Relaxed structures from a DFT study of the Al vacancy at the threading screw (c-type) dislocation in AlN (P63mc)

They can include metastable forms and reference structures, such as a clean host or a free molecule. Learned potentials proposed many of the starting structures, and made any amorphous part.

The defect in the dipole's cell (Al335N336, charge +1), relaxed in r2SCAN:
671
Lattice="17.0646 -18.8737 2.4891 20.2065 18.8737 -2.4891 0 0 9.9566" pbc="T T T"
N 26.64 11.666 -1.408
N 17.348 11.714 -1.31
N 15.786 14.405 -1.286
N 20.445 11.701 -1.19
N 23.546 11.685 -1.225
N 18.883 14.419 -1.072
Al 14.228 9.914 -1.011
N 21.993 14.403 -1.03
Al 26.669 9.864 -0.868
Al 15.801 7.24 -0.818
Al 25.119 7.171 -0.752
Al 17.34 9.912 -0.754
Al 15.77 12.596 -0.806
N 20.427 17.108 -0.765
Al 23.561 9.877 -0.685
Al 25.115 12.569 -0.664
Al 17.349 4.512 -0.558
Al 18.898 7.203 -0.645
Al 22.009 7.185 -0.623
Al 20.449 9.892 -0.645
Al 18.887 12.595 -0.602
Al 22.002 12.581 -0.559
Al 20.456 4.498 -0.474
Al 23.572 4.478 -0.536
Al 17.314 15.273 -0.472
Al 20.44 15.275 -0.364
Al 18.906 1.81 -0.239
Al 22.014 1.8 -0.237
N 34.365 1.809 -0.204
N 4.912 4.515 -0.096
Al 1.799 0.883 0.114
Al 4.895 0.884 0.105
N 7.981 4.63 0.104
Al 26.58 -0.951 0.237
Al 14.12 -0.927 0.2
Al 35.965 0.878 0.176
N 9.333 2.085 0.178
N 32.83 4.483 0.239
Al 7.939 0.935 0.259
N 31.2 1.804 0.27
Al 32.866 0.861 0.378
N 9.602 7.235 0.406
Al 15.767 -3.587 0.493
Al 25.084 -3.591 0.51
Al 6.457 3.606 0.49
N 11.16 9.937 0.55
N 11.064 -4.515 0.607
N 11.16 4.524 0.593
N 29.781 -4.501 0.695
Al 11.064 1.504 0.675
N 29.736 4.487 0.701
Al 12.664 -3.537 0.827
Al 29.612 -1.157 0.774
Al 7.985 6.368 0.812
N 12.711 7.233 0.766
Al 26.623 -6.289 0.886
Al 28.122 -3.687 0.939
Al 9.451 3.784 0.887
N 28.191 7.173 0.883
N 14.256 9.941 0.892
N 12.873 1.973 1.041
Al 31.353 3.595 0.993
N 26.635 9.862 1.034
N 7.973 -4.499 1.067
N 31.294 -1.821 1.15
N 28.128 1.896 1.062
N 26.622 4.504 1.123
N 14.284 4.571 1.1
N 15.817 7.235 1.084
N 17.354 9.932 1.148
N 15.791 12.658 1.096
Al 11.129 -6.299 1.186
N 9.556 -1.746 1.234
Al 11.121 6.325 1.171
N 25.088 7.179 1.15
N 23.543 9.889 1.218
N 25.088 12.587 1.24
Al 9.571 -9.011 1.329
Al 29.735 -6.275 1.291
N 17.35 4.485 1.344
Al 29.782 6.279 1.292
N 18.902 7.197 1.257
N 21.999 7.181 1.28
Al 12.672 9.027 1.325
N 20.449 9.902 1.257
N 18.896 12.622 1.299
N 21.993 12.602 1.342
N 4.893 -4.484 1.36
Al 29.77 1.292 1.389
N 20.45 4.475 1.429
N 23.552 4.464 1.366
N 17.332 15.328 1.424
Al 9.561 -3.628 1.523
N 6.42 -1.78 1.541
Al 28.221 8.966 1.474
Al 14.212 11.73 1.491
N 20.436 15.308 1.536
Al 8.014 -6.314 1.561
Al 31.257 -3.588 1.621
N 15.775 1.755 1.578
N 25.12 1.758 1.555
Al 12.707 3.694 1.56
Al 28.197 3.664 1.568
Al 26.66 6.298 1.645
Al 14.237 6.362 1.579
Al 15.781 9.031 1.632
N 3.337 -1.772 1.688
N 34.352 -1.751 1.672
N 18.89 1.77 1.664
N 22.007 1.765 1.665
Al 25.103 8.972 1.724
Al 26.649 11.639 1.675
Al 17.333 6.309 1.816
Al 18.885 9.004 1.808
Al 21.998 8.986 1.839
Al 17.32 11.72 1.768
Al 15.731 14.434 1.787
Al 6.463 -3.616 1.928
Al 15.775 3.615 1.915
Al 25.114 3.594 1.94
Al 20.444 6.295 1.911
Al 23.555 6.282 1.854
Al 20.437 11.692 1.886
Al 23.55 11.677 1.854
N 17.305 -0.931 1.987
N 20.429 -0.925 1.969
N 23.529 -0.934 1.986
N 1.788 0.923 2.016
N 4.895 0.931 2.012
Al 18.87 14.393 2.007
Al 21.992 14.378 2.047
Al 3.35 -3.605 2.093
N 14.096 -0.976 2.12
N 26.548 -0.934 2.084
N 7.943 0.943 2.124
N 35.943 0.921 2.071
Al 18.888 3.604 2.07
Al 22.002 3.596 2.078
Al 7.873 -0.885 2.235
Al 10.661 -0.714 2.211
Al 14.141 0.949 2.185
Al 26.671 0.912 2.188
N 18.872 -3.614 2.256
N 21.992 -3.611 2.268
Al 32.737 -0.996 2.338
N 29.271 -0.297 2.337
Al 17.322 0.911 2.331
Al 23.562 0.905 2.329
N 32.815 0.89 2.253
Al 20.424 17.071 2.306
N 18.862 -14.379 2.352
N 20.43 -6.295 2.439
N 15.75 -3.624 2.39
N 25.107 -3.604 2.412
Al 1.787 -0.912 2.401
Al 4.885 -0.912 2.352
Al 35.93 -0.919 2.411
Al 20.443 0.909 2.356
N 10.97 1.002 2.435
N 6.474 3.63 2.397
N 15.74 -14.387 2.46
N 17.308 -11.698 2.532
N 20.424 -11.677 2.496
N 18.87 -8.994 2.527
N 17.313 -6.309 2.495
N 23.552 -6.287 2.532
N 23.527 -11.626 2.611
N 15.756 -9.02 2.643
N 21.983 -8.968 2.557
N 14.188 -11.704 2.714
N 25.112 -8.955 2.737
N 14.204 -6.351 2.697
N 12.634 -3.689 2.733
Al 15.743 -1.771 2.726
Al 18.872 -1.782 2.657
Al 21.981 -1.779 2.666
Al 3.348 1.782 2.694
N 9.557 3.71 2.748
N 8.031 6.346 2.713
N 26.672 -6.249 2.79
N 28.218 -3.532 2.795
Al 25.058 -1.769 2.768
Al 34.401 1.737 2.848
Al 6.432 1.791 2.786
Al 17.32 -15.299 2.906
Al 20.423 -15.292 2.872
N 12.639 -9.011 2.899
Al 20.431 -4.476 2.907
N 31.286 3.503 2.893
Al 18.877 -12.598 3.049
N 11.084 -11.701 3.021
Al 17.326 -4.485 2.966
Al 23.54 -4.47 2.989
Al 28.12 -1.66 3.019
Al 4.909 4.494 2.979
Al 14.221 -15.305 3.086
Al 21.976 -12.575 3.089
Al 20.43 -9.882 3.114
Al 18.881 -7.186 3.073
Al 21.983 -7.167 3.097
N 11.081 -6.317 3.089
Al 9.494 1.861 3.054
N 11.163 6.301 3.073
Al 15.773 -12.606 3.159
Al 17.331 -9.905 3.156
Al 23.526 -9.845 3.226
N 9.534 -9.009 3.229
Al 15.786 -7.218 3.199
N 29.777 -6.207 3.192
Al 14.24 -4.547 3.179
N 29.735 0.828 3.227
Al 7.98 4.539 3.233
N 29.746 6.235 3.192
N 12.711 9.008 3.226
Al 14.225 -9.911 3.34
Al 25.093 -7.152 3.275
Al 26.642 -4.432 3.269
Al 12.722 -1.964 3.317
Al 32.876 4.441 3.327
Al 12.673 -12.608 3.413
N 9.419 -3.733 3.392
Al 31.401 1.695 3.379
N 28.195 8.949 3.376
N 14.255 11.726 3.387
Al 26.64 -9.846 3.478
Al 12.677 -7.216 3.485
N 7.954 -6.343 3.463
N 31.297 -3.42 3.544
N 12.677 3.541 3.46
N 28.192 3.534 3.469
N 26.645 6.248 3.547
N 14.252 6.295 3.475
Al 9.571 7.221 3.476
N 15.801 9.009 3.53
Al 11.123 -9.911 3.638
Al 28.191 -7.14 3.593
N 25.09 8.959 3.626
Al 11.129 9.932 3.627
N 26.632 11.649 3.577
Al 11.098 -4.524 3.674
Al 11.079 4.516 3.689
N 17.348 6.285 3.716
N 18.894 8.997 3.709
N 21.994 8.981 3.741
N 17.337 11.727 3.668
N 15.765 14.472 3.686
Al 9.565 -7.223 3.847
Al 29.704 -4.413 3.773
N 6.422 -3.583 3.839
N 10.958 -1.378 3.804
N 15.792 3.574 3.807
N 25.102 3.551 3.84
Al 29.79 4.453 3.784
N 20.446 6.278 3.812
N 23.546 6.26 3.757
N 20.44 11.704 3.789
N 23.543 11.687 3.756
Al 12.666 7.218 3.853
N 18.878 14.427 3.91
N 3.329 -3.575 3.994
N 18.895 3.578 3.969
N 22 3.569 3.978
Al 28.229 7.16 3.963
Al 14.222 9.925 3.967
N 21.993 14.406 3.95
N 7.895 -0.871 4.082
N 14.139 0.871 4.101
N 26.692 0.87 4.074
Al 26.665 9.852 4.117
Al 7.962 -4.604 4.183
Al 9.281 -2.06 4.213
N 32.741 -0.882 4.248
N 17.322 0.879 4.225
N 23.574 0.875 4.229
Al 28.276 1.784 4.23
Al 14.206 4.506 4.153
Al 26.683 4.471 4.213
Al 15.777 7.214 4.159
Al 25.116 7.169 4.232
Al 17.329 9.914 4.221
Al 15.763 12.633 4.16
N 20.436 17.116 4.21
N 1.772 -0.88 4.301
N 4.868 -0.878 4.253
N 35.919 -0.876 4.307
N 20.451 0.881 4.256
Al 12.489 1.784 4.267
Al 18.887 7.2 4.331
Al 20.443 9.893 4.333
Al 23.558 9.878 4.295
Al 25.114 12.57 4.315
Al 4.894 -4.509 4.438
Al 17.322 4.503 4.418
Al 23.568 4.481 4.445
Al 22.004 7.185 4.356
Al 18.882 12.6 4.377
Al 22 12.583 4.42
Al 20.446 4.496 4.504
Al 17.317 15.303 4.503
N 15.812 -1.828 4.623
N 18.906 -1.811 4.558
N 22.032 -1.802 4.569
Al 31.187 -1.816 4.616
N 3.36 1.808 4.596
Al 15.721 1.808 4.598
Al 25.157 1.786 4.628
Al 20.442 15.281 4.613
Al 6.424 -1.811 4.678
N 25.193 -1.785 4.672
Al 34.343 -1.797 4.722
N 6.505 1.814 4.688
Al 18.88 1.808 4.731
Al 22.015 1.8 4.737
N 17.306 -15.272 4.806
N 20.424 -15.26 4.774
N 20.454 -4.494 4.809
Al 3.334 -1.809 4.772
N 34.352 1.786 4.752
N 17.335 -4.515 4.866
N 23.591 -4.479 4.892
N 28.483 -1.673 4.869
N 9.685 1.869 4.912
N 4.931 4.505 4.883
N 14.185 -15.296 4.982
N 18.875 -12.582 4.951
N 21.991 -12.559 4.991
N 20.44 -9.879 5.017
N 18.887 -7.198 4.975
N 22.009 -7.173 4.999
Al 20.46 -0.884 5.047
N 15.752 -12.599 5.06
N 17.325 -9.909 5.057
N 23.558 -9.849 5.127
N 15.783 -7.248 5.1
N 14.266 -4.628 5.076
N 12.915 -2.082 5.15
Al 17.356 -0.884 5.058
Al 23.59 -0.877 5.075
Al 1.802 0.883 5.093
Al 4.925 0.883 5.094
N 8.054 4.532 5.124
Al 17.306 -17.101 5.213
N 14.198 -9.921 5.243
N 25.142 -7.152 5.175
N 26.752 -4.424 5.164
Al 14.311 -0.932 5.226
Al 26.797 -0.886 5.152
Al 8.121 0.93 5.191
Al 35.954 0.873 5.152
N 32.803 4.445 5.227
N 12.635 -12.629 5.315
Al 18.894 -3.581 5.334
Al 22.007 -3.573 5.344
N 31.186 1.714 5.254
Al 18.872 -14.398 5.43
N 26.679 -9.855 5.377
N 12.646 -7.231 5.389
Al 32.856 0.868 5.371
N 9.613 7.221 5.374
Al 15.763 -14.414 5.535
N 11.089 -9.928 5.539
N 28.249 -7.15 5.489
Al 20.439 -6.274 5.517
Al 15.793 -3.603 5.455
Al 25.125 -3.552 5.496
Al 6.477 3.589 5.484
N 11.161 9.925 5.526
Al 17.326 -11.708 5.61
Al 20.427 -11.683 5.573
Al 18.882 -8.99 5.604
Al 21.983 -8.963 5.636
Al 17.337 -6.296 5.569
Al 23.55 -6.258 5.613
N 11.086 -4.52 5.573
N 11.18 4.519 5.583
Al 23.521 -11.649 5.697
Al 15.786 -9.026 5.724
N 9.535 -7.226 5.749
N 29.822 -4.413 5.666
Al 11.185 -1.499 5.652
N 29.738 4.451 5.676
Al 14.219 -11.72 5.793
Al 25.096 -8.948 5.814
Al 14.264 -6.363 5.79
Al 9.58 3.543 5.807
Al 8.023 6.312 5.782
N 12.708 7.219 5.751
Al 26.666 -6.222 5.86
Al 12.797 -3.779 5.861
Al 28.254 -3.396 5.862
N 28.199 7.162 5.861
N 14.258 9.927 5.867
Al 12.673 -9.02 5.978
N 9.373 -1.967 6.026
Al 31.312 3.503 5.979
N 14.273 4.504 6.037
N 26.649 9.874 6.015
Al 11.122 -11.719 6.103
N 7.961 -4.564 6.088
N 28.307 1.672 6.113
N 26.679 4.429 6.111
N 15.812 7.214 6.056
N 25.109 7.16 6.132
N 17.357 9.918 6.122
N 15.809 12.634 6.063
Al 11.127 -6.319 6.153
Al 29.856 0.586 6.221
N 12.692 1.751 6.202
Al 11.118 6.305 6.16
N 18.906 7.194 6.234
N 20.454 9.898 6.235
N 23.554 9.884 6.196
N 25.102 12.594 6.215
Al 9.573 -9.018 6.307
Al 29.739 -6.213 6.261
N 4.892 -4.478 6.34
N 23.575 4.449 6.348
N 17.353 4.488 6.322
Al 29.78 6.248 6.269
N 22.009 7.175 6.259
Al 12.675 9.016 6.303
N 18.903 12.617 6.278
N 22.002 12.6 6.32
N 20.46 4.473 6.407
N 17.352 15.331 6.405
Al 9.54 -3.688 6.545
N 31.224 -1.572 6.452
N 25.167 1.716 6.537
N 15.826 1.782 6.503
Al 28.266 3.516 6.533
Al 12.685 3.634 6.493
Al 14.232 6.319 6.533
Al 28.228 8.961 6.452
Al 14.223 11.713 6.46
N 20.453 15.306 6.512
Al 8.008 -6.356 6.564
N 6.47 -1.751 6.574
N 34.385 -1.722 6.625
N 18.911 1.772 6.634
N 22.029 1.758 6.641
Al 26.684 6.254 6.616
Al 15.781 9.015 6.604
Al 31.253 -3.491 6.672
N 3.351 -1.767 6.674
Al 25.119 8.967 6.7
Al 17.331 11.702 6.744
Al 26.674 11.666 6.652
Al 17.336 6.308 6.793
Al 23.568 6.273 6.832
Al 18.89 8.999 6.785
Al 22.006 8.983 6.816
Al 23.564 11.677 6.829
Al 15.78 14.384 6.773
Al 6.47 -3.611 6.907
N 20.465 -0.927 6.948
Al 15.783 3.619 6.892
Al 25.141 3.564 6.916
Al 20.45 6.293 6.888
Al 20.446 11.689 6.864
N 17.354 -0.93 6.965
N 23.602 -0.939 6.972
N 1.802 0.926 6.993
N 4.934 0.932 6.989
Al 18.896 3.605 7.043
Al 18.888 14.388 6.983
Al 22.008 14.377 7.024
N 17.289 -17.073 7.114
Al 3.354 -3.601 7.075
N 26.82 -1.023 7.061
N 14.308 -0.939 7.09
N 35.947 0.936 7.054
N 8.145 0.978 7.111
Al 22.014 3.591 7.054
N 18.889 -3.616 7.235
N 22.012 -3.614 7.243
Al 8.107 -0.946 7.176
Al 11.58 0.728 7.18
Al 14.371 0.889 7.2
Al 26.716 0.85 7.165
N 32.838 0.994 7.241
N 18.865 -14.383 7.332
Al 4.923 -0.91 7.333
Al 32.866 -0.865 7.315
Al 17.363 0.913 7.304
Al 20.462 0.908 7.333
Al 23.583 0.899 7.314
Al 20.46 17.067 7.29
N 15.73 -14.398 7.437
N 20.438 -6.299 7.417
N 15.774 -3.628 7.362
N 25.139 -3.616 7.387
N 11.283 -0.99 7.406
Al 1.802 -0.909 7.38
Al 35.956 -0.905 7.396
N 6.493 3.625 7.38
N 17.307 -11.703 7.511
N 20.43 -11.683 7.475
N 18.873 -8.999 7.506
N 21.991 -8.978 7.536
N 17.321 -6.315 7.471
N 23.561 -6.289 7.511
N 23.549 -11.657 7.595
N 15.756 -9.023 7.625
Al 18.903 -1.784 7.639
Al 22.016 -1.783 7.64
N 14.18 -11.715 7.694
N 25.117 -8.963 7.712
N 14.218 -6.342 7.691
N 12.691 -3.704 7.721
Al 15.817 -1.789 7.747
Al 25.158 -1.78 7.716
Al 3.37 1.783 7.667
Al 6.501 1.773 7.72
N 9.61 3.693 7.714
N 8.041 6.353 7.675
Al 20.432 -15.293 7.85
N 26.687 -6.261 7.753
N 28.294 -3.525 7.776
Al 17.318 -15.302 7.883
N 12.638 -9.012 7.878
Al 17.34 -4.493 7.94
Al 20.445 -4.479 7.885
Al 34.42 1.779 7.853
N 31.274 3.537 7.878
Al 18.879 -12.6 8.028
N 11.079 -11.711 8.001
Al 23.557 -4.47 7.969
Al 12.754 -1.854 8.023
Al 4.918 4.486 7.96
Al 14.21 -15.318 8.066
Al 15.77 -12.612 8.137
Al 21.985 -12.585 8.07
Al 17.332 -9.908 8.136
Al 20.434 -9.887 8.093
Al 18.886 -7.19 8.052
Al 21.99 -7.173 8.075
N 11.085 -6.295 8.055
N 29.757 0.676 8.128
N 11.165 6.32 8.062
Al 23.537 -9.864 8.201
N 9.538 -9 8.208
Al 15.793 -7.22 8.186
Al 25.102 -7.157 8.244
N 29.781 -6.233 8.163
Al 14.268 -4.533 8.205
Al 26.681 -4.444 8.209
Al 28.303 -1.738 8.247
Al 8.006 4.55 8.162
N 29.741 6.238 8.171
N 12.713 9.011 8.203
Al 14.221 -9.917 8.32
Al 31.327 1.743 8.317
Al 9.521 1.968 8.3
Al 32.873 4.455 8.293
Al 12.661 -12.63 8.391
N 9.571 -3.534 8.444
N 28.198 3.503 8.429
N 12.824 3.738 8.363
N 14.291 6.347 8.435
N 28.195 8.953 8.353
N 14.261 11.704 8.362
Al 26.642 -9.861 8.452
Al 12.678 -7.212 8.459
N 7.995 -6.289 8.459
N 31.352 -3.539 8.536
N 26.65 6.24 8.517
Al 9.57 7.219 8.458
N 15.815 9.018 8.506
Al 11.121 -9.916 8.618
Al 28.194 -7.155 8.567
Al 11.148 4.529 8.648
N 25.096 8.961 8.6
Al 11.124 9.914 8.605
Al 11.17 -4.508 8.669
N 17.361 6.292 8.697
N 23.552 6.256 8.733
N 18.902 8.995 8.688
N 21.999 8.979 8.719
Al 9.581 -7.21 8.837
Al 29.739 -4.464 8.765
N 6.454 -3.57 8.799
N 11.284 1.383 8.778
N 25.108 3.531 8.816
N 15.821 3.586 8.802
Al 29.777 4.458 8.755
N 20.453 6.277 8.789
Al 12.681 7.228 8.82
N 29.822 -0.658 8.861
N 18.91 3.577 8.944
Al 28.226 7.164 8.937
N 3.351 -3.576 8.974
N 14.344 0.874 9.048
N 22.005 3.566 8.954
Al 8.043 -4.5 9.14
N 8.111 -0.869 9.093
N 26.662 0.78 9.061
Al 28.24 1.761 9.145
Al 31.42 -1.803 9.227
N 4.927 -0.877 9.227
N 32.94 -0.807 9.193
N 17.37 0.879 9.205
N 20.459 0.878 9.233
N 23.564 0.865 9.211
Al 12.962 2.065 9.184
Al 26.68 4.468 9.179
Al 14.283 4.608 9.151
Al 9.766 -1.778 9.258
N 1.804 -0.881 9.279
N 35.971 -0.874 9.296
Al 4.926 -4.5 9.413
N 18.871 -1.811 9.54
N 21.989 -1.814 9.538
Al 6.53 -1.806 9.592
N 15.732 -1.813 9.65
N 25.089 -1.841 9.606
N 3.344 1.811 9.568
N 6.435 1.83 9.618
Al 15.819 1.814 9.637
Al 25.146 1.775 9.614
N 20.433 -15.26 9.75
Al 3.375 -1.808 9.742
Al 34.414 -1.799 9.729
N 17.311 -15.265 9.783
N 17.308 -4.507 9.845
N 20.434 -4.497 9.787
N 18.875 -12.579 9.928
N 23.555 -4.5 9.869
N 12.552 -1.866 9.881
N 14.197 -15.269 9.962
N 15.755 -12.588 10.037
N 21.993 -12.567 9.971
N 17.318 -9.898 10.036
N 20.434 -9.881 9.994
N 18.874 -7.195 9.954
N 21.993 -7.181 9.975
Al 17.315 -0.881 10.048
Al 20.432 -0.887 10.024
Al 23.534 -0.894 10.042
N 23.549 -9.859 10.1
N 15.759 -7.218 10.084
N 25.112 -7.188 10.147
N 14.187 -4.529 10.097
N 26.659 -4.546 10.11
N 28.109 -2.006 10.127
Al 17.318 -17.093 10.19
N 14.195 -9.912 10.22
N 12.635 -12.616 10.29
Al 18.875 -3.581 10.311
Al 21.983 -3.579 10.322
Al 18.878 -14.396 10.407
N 26.672 -9.864 10.355
N 12.632 -7.219 10.358
Al 15.773 -14.4 10.514
N 11.087 -9.922 10.517
N 28.23 -7.177 10.471
Al 20.428 -6.276 10.494
Al 17.326 -11.7 10.588
Al 20.428 -11.686 10.551
Al 18.877 -8.987 10.582
Al 21.977 -8.969 10.612
Al 17.325 -6.288 10.551
Al 23.533 -6.274 10.587
Al 23.523 -11.656 10.666
Al 15.775 -9.007 10.701
N 9.538 -7.215 10.735
Al 14.218 -11.711 10.768
Al 25.082 -8.968 10.79
Al 14.224 -6.308 10.761
Al 12.67 -9.007 10.954
Al 11.119 -11.714 11.077
N 17.293 -17.067 12.09
